Relaxed crystal structures

NbVO3F (Cc), relaxed in r2SCAN+U:
{"group": "Cc", "cell": {"a": 6.182, "b": 9.551, "c": 5.679, "beta": 122.12}, "sites": [["Nb", "4a", 0.9825, 0.8688, 0.985], ["V", "4a", 0.531, 0.8683, 0.0494], ["O", "4a", 0.8856, 0.974, 0.2319], ["O", "4a", 0.6727, 0.771, 0.8245], ["O", "4a", 0.1712, 0.782, 0.8549], ["F", "4a", 0.3644, 0.974, 0.2388]]}

TiGeVO6 (P42nm), relaxed in r2SCAN+U:
{"group": "P4_2nm", "cell": {"a": 4.486, "c": 8.824}, "sites": [["Ge", "2a", 0, 0, 0], ["Ti", "2a", 0, 0, 0.3387], ["V", "2a", 0, 0, 0.6679], ["O", "4c", 0.2983, 0.2983, -0.0017], ["O", "4c", 0.3089, 0.3089, 0.3358], ["O", "4c", 0.3014, 0.3014, 0.6604]]}

HfTiVO6 (P42nm), relaxed in r2SCAN+U:
{"group": "P4_2nm", "cell": {"a": 4.629, "c": 9.17}, "sites": [["Hf", "2a", 0, 0, 0], ["Ti", "2a", 0, 0, 0.3386], ["V", "2a", 0, 0, 0.6683], ["O", "4c", 0.3136, 0.3136, 0.0013], ["O", "4c", 0.2981, 0.2981, 0.3274], ["O", "4c", 0.2911, 0.2911, 0.6745]]}

TiVSiO6 (P42nm), relaxed in r2SCAN+U:
{"group": "P4_2nm", "cell": {"a": 4.413, "c": 8.6}, "sites": [["Si", "2a", 0, 0, 0], ["Ti", "2a", 0, 0, 0.3392], ["V", "2a", 0, 0, 0.6684], ["O", "4c", 0.2879, 0.2879, -0.0021], ["O", "4c", 0.3134, 0.3134, 0.3434], ["O", "4c", 0.3064, 0.3064, 0.6529]]}

TiGeVO6 (P-421m), relaxed in r2SCAN+U:
{"group": "P-42_1m", "cell": {"a": 4.484, "c": 17.645}, "sites": [["V", "2c", 0, 0.5, 0.043], ["V", "2c", 0, 0.5, 0.2066], ["Ge", "2c", 0, 0.5, 0.3735], ["Ti", "2c", 0, 0.5, 0.5422], ["Ti", "2c", 0, 0.5, 0.7088], ["Ge", "2c", 0, 0.5, 0.8768], ["O", "4e", 0.3026, 0.8026, 0.0427], ["O", "4e", 0.3019, 0.8019, 0.2046], ["O", "4e", 0.2999, 0.7999, 0.3741], ["O", "4e", 0.3077, 0.8077, 0.545], ["O", "4e", 0.3084, 0.8084, 0.7077], ["O", "4e", 0.2985, 0.7985, 0.8758]]}

TiGeVO6 (Pna21), relaxed in r2SCAN+U:
{"group": "Pna2_1", "cell": {"a": 4.864, "b": 5.391, "c": 13.351}, "sites": [["Ge", "4a", 0.2415, 0.9045, 0], ["Ti", "4a", 0.24, 0.9245, 0.3339], ["V", "4a", 0.2712, 0.9124, 0.6632], ["O", "4a", 0.4027, 0.1325, 0.0848], ["O", "4a", 0.0855, 0.1294, 0.9095], ["O", "4a", 0.4337, 0.1395, 0.4219], ["O", "4a", 0.0754, 0.1269, 0.2379], ["O", "4a", 0.4129, 0.1233, 0.753], ["O", "4a", 0.0874, 0.1365, 0.5719]]}
